Relaxed structures: P4/nmm ZrSiS(001) on R3m InSe(0001)

8 cells of ZrSiS(001) on 7 of InSe(0001), with [010] along [10-10]; the film is strained by −0.7% and −1.7% in the plane and +1.3% along its normal. The learned potential PET-MAD placed the film on the substrate, for up to three pairs of terminations. DFT then relaxed up to 6 Å on each side of the interface, with the rest of the substrate held and the rest of the film rigid, and the same atoms of each slab alone.

The interface (42 In, 32 S, 42 Se, 32 Si and 32 Zr atoms), relaxed in r2SCAN+rVV10:
180
Lattice="0 6.9663 0 -14.077 -3.4832 0 0 0 53.76" pbc="T T F"
Se -14.072 -3.477 6.995
Se -12.061 0.006 6.995
Se -8.039 0.006 6.995
Se -4.017 0.006 6.995
Se -10.05 3.489 6.995
Se -6.028 3.489 6.995
Se -2.006 3.489 6.995
In -14.072 -1.155 8.268
In -10.05 -1.155 8.268
In -6.028 -1.155 8.268
In -12.061 2.328 8.268
In -8.039 2.328 8.268
In -4.017 2.328 8.268
In -2.006 5.812 8.268
In -10.055 -1.161 11.063
In -6.033 -1.161 11.063
In -12.066 2.322 11.063
In -8.044 2.322 11.063
In -4.022 2.322 11.063
In 0 2.322 11.063
In -2.011 5.805 11.063
Se -12.066 0 12.334
Se -8.044 0 12.334
Se -4.022 0 12.334
Se 0 0 12.334
Se -10.055 3.483 12.334
Se -6.033 3.483 12.334
Se -2.011 3.483 12.334
Se -10.055 -1.161 15.438
Se -6.033 -1.161 15.438
Se -12.066 2.322 15.438
Se -8.044 2.322 15.438
Se -4.022 2.322 15.438
Se 0 2.322 15.438
Se -2.011 5.805 15.438
In -12.066 -2.322 16.708
In -10.055 1.161 16.708
In -6.033 1.161 16.708
In -2.011 1.161 16.708
In -8.044 4.644 16.708
In -4.022 4.644 16.708
In 0 4.644 16.708
In -12.066 -2.322 19.496
In -10.055 1.161 19.496
In -6.033 1.161 19.496
In -2.011 1.161 19.496
In -8.044 4.644 19.496
In -4.022 4.644 19.496
In 0 4.644 19.496
Se -10.055 -1.161 20.766
Se -6.033 -1.161 20.766
Se -12.066 2.322 20.766
Se -8.044 2.322 20.766
Se -4.022 2.322 20.766
Se 0 2.322 20.766
Se -2.011 5.805 20.766
Se -12.066 -2.322 23.87
Se -10.055 1.161 23.87
Se -6.033 1.161 23.87
Se -2.011 1.161 23.87
Se -8.044 4.644 23.87
Se -4.022 4.644 23.87
Se 0 4.644 23.87
In -12.063 -0.002 25.135
In -8.04 0 25.136
In -4.02 0.003 25.137
In -0.002 0.003 25.137
In -10.059 3.484 25.136
In -6.036 3.481 25.135
In -2.011 3.48 25.135
In -12.05 -0.023 27.923
In -8.025 -0.011 27.924
In -4.014 0.004 27.925
In -0.008 0.002 27.925
In -10.075 3.475 27.924
In -6.049 3.46 27.923
In -2.013 3.456 27.923
Se -12.084 -2.332 29.211
Se -14.067 1.152 29.156
Se -10.032 1.153 29.179
Se -6.017 1.15 29.21
Se -2.01 1.151 29.223
Se -8.066 4.634 29.182
Se -4.034 4.638 29.156
S -10.798 -0.581 32.288
S -7.279 -0.58 32.288
S -3.759 -0.578 32.289
S -10.797 2.904 32.288
S -7.278 2.902 32.288
S -3.759 2.901 32.288
S -0.24 2.901 32.288
S -0.24 6.388 32.289
Zr -12.559 -2.322 33.268
Zr -12.556 1.161 33.273
Zr -9.036 1.161 33.27
Zr -5.517 1.161 33.268
Zr -2 1.161 33.267
Zr -9.04 4.644 33.27
Zr -5.521 4.644 33.273
Zr -2 4.644 33.274
Si -10.798 -2.322 35.445
Si -10.798 1.161 35.446
Si -7.279 1.161 35.445
Si -3.759 1.161 35.445
Si -0.24 1.161 35.445
Si -7.279 4.644 35.446
Si -3.76 4.644 35.447
Si -0.24 4.644 35.447
Si -12.558 -0.581 35.451
Si -9.038 -0.581 35.451
Si -5.519 -0.58 35.451
Si -12.557 2.903 35.451
Si -9.038 2.903 35.451
Si -5.519 2.902 35.451
Si -2 2.902 35.451
Si -2 6.387 35.451
Zr -10.798 -0.581 37.641
Zr -7.279 -0.581 37.641
Zr -3.76 -0.581 37.641
Zr -10.798 2.902 37.641
Zr -7.279 2.902 37.641
Zr -3.76 2.902 37.641
Zr -0.24 2.902 37.641
Zr -0.24 6.386 37.641
S -12.558 -2.322 38.549
S -12.558 1.161 38.549
S -9.039 1.161 38.549
S -5.519 1.161 38.549
S -2 1.161 38.549
S -9.039 4.644 38.549
S -5.519 4.644 38.549
S -2 4.644 38.549
S -10.798 -0.58 40.566
S -7.279 -0.58 40.566
S -3.759 -0.58 40.566
S -10.798 2.903 40.566
S -7.279 2.903 40.566
S -3.759 2.903 40.566
S -0.24 2.903 40.566
S -0.24 6.386 40.566
Zr -12.557 -2.322 41.474
Zr -12.557 1.161 41.474
Zr -9.038 1.161 41.474
Zr -5.519 1.161 41.474
Zr -2 1.161 41.474
Zr -9.038 4.644 41.474
Zr -5.519 4.644 41.474
Zr -2 4.644 41.474
Si -10.8 -2.321 43.641
Si -12.558 -0.58 43.645
Si -9.039 -0.58 43.645
Si -5.52 -0.58 43.645
Si -10.8 1.162 43.641
Si -7.281 1.162 43.641
Si -3.762 1.162 43.641
Si -0.242 1.162 43.641
Si -12.558 2.903 43.645
Si -9.039 2.903 43.645
Si -5.52 2.903 43.645
Si -2.001 2.903 43.645
Si -7.281 4.645 43.641
Si -3.762 4.645 43.641
Si -0.242 4.645 43.641
Si -2.001 6.386 43.645
Zr -10.798 -0.578 45.812
Zr -7.279 -0.578 45.812
Zr -3.76 -0.578 45.812
Zr -10.798 2.905 45.812
Zr -7.279 2.905 45.812
Zr -3.76 2.905 45.812
Zr -0.24 2.905 45.812
Zr -0.24 6.389 45.812
S -12.559 -2.319 46.789
S -12.559 1.164 46.789
S -9.039 1.164 46.789
S -5.52 1.164 46.789
S -2.001 1.164 46.789
S -9.039 4.647 46.789
S -5.52 4.647 46.789
S -2.001 4.647 46.789

The strained slab of P4/nmm ZrSiS(001) alone (32 S, 32 Si and 32 Zr atoms), relaxed in r2SCAN+rVV10:
96
Lattice="0 6.9663 0 -14.077 -3.4832 0 0 0 28" pbc="T T F"
S -10.797 -0.581 6.73
S -7.278 -0.581 6.731
S -3.759 -0.581 6.73
S -10.797 2.902 6.731
S -7.278 2.902 6.73
S -3.759 2.902 6.73
S -0.24 2.902 6.731
S -0.24 6.386 6.731
Zr -12.557 -2.322 7.724
Zr -12.557 1.161 7.724
Zr -9.038 1.161 7.724
Zr -5.519 1.161 7.724
Zr -1.999 1.161 7.724
Zr -9.038 4.644 7.723
Zr -5.518 4.644 7.723
Zr -1.999 4.644 7.723
Si -10.797 -2.322 9.897
Si -12.557 -0.581 9.903
Si -9.038 -0.581 9.903
Si -5.519 -0.581 9.903
Si -10.798 1.161 9.897
Si -7.278 1.161 9.897
Si -3.759 1.161 9.897
Si -0.24 1.161 9.897
Si -12.557 2.903 9.903
Si -9.038 2.903 9.903
Si -5.519 2.903 9.903
Si -1.999 2.903 9.902
Si -7.278 4.644 9.897
Si -3.759 4.644 9.897
Si -0.24 4.644 9.897
Si -2 6.386 9.902
Zr -10.797 -0.581 12.089
Zr -7.278 -0.581 12.089
Zr -3.759 -0.58 12.089
Zr -10.797 2.903 12.089
Zr -7.278 2.903 12.089
Zr -3.759 2.903 12.089
Zr -0.24 2.903 12.089
Zr -0.24 6.386 12.089
S -12.557 -2.322 12.996
S -12.557 1.161 12.996
S -9.038 1.161 12.996
S -5.519 1.161 12.996
S -1.999 1.161 12.996
S -9.038 4.644 12.996
S -5.519 4.644 12.996
S -1.999 4.644 12.996
S -10.797 -0.58 15.013
S -7.278 -0.58 15.013
S -3.759 -0.58 15.013
S -10.797 2.903 15.013
S -7.278 2.903 15.013
S -3.759 2.903 15.013
S -0.24 2.903 15.013
S -0.24 6.386 15.013
Zr -12.557 -2.322 15.922
Zr -12.557 1.161 15.922
Zr -9.038 1.161 15.922
Zr -5.518 1.161 15.922
Zr -1.999 1.161 15.922
Zr -9.038 4.645 15.922
Zr -5.518 4.645 15.922
Zr -1.999 4.645 15.922
Si -10.8 -2.321 18.088
Si -12.558 -0.58 18.093
Si -9.039 -0.58 18.093
Si -5.519 -0.58 18.093
Si -10.8 1.162 18.088
Si -7.28 1.162 18.088
Si -3.761 1.162 18.088
Si -0.242 1.162 18.088
Si -12.558 2.903 18.093
Si -9.039 2.903 18.093
Si -5.519 2.903 18.093
Si -2 2.903 18.093
Si -7.28 4.645 18.088
Si -3.761 4.645 18.088
Si -0.242 4.645 18.088
Si -2 6.386 18.093
Zr -10.797 -0.577 20.26
Zr -7.278 -0.577 20.26
Zr -3.759 -0.577 20.26
Zr -10.797 2.906 20.26
Zr -7.278 2.906 20.26
Zr -3.759 2.906 20.26
Zr -0.24 2.906 20.26
Zr -0.24 6.389 20.26
S -12.558 -2.319 21.237
S -12.558 1.164 21.237
S -9.039 1.164 21.237
S -5.519 1.164 21.237
S -2 1.164 21.237
S -9.039 4.647 21.237
S -5.519 4.647 21.237
S -2 4.647 21.237
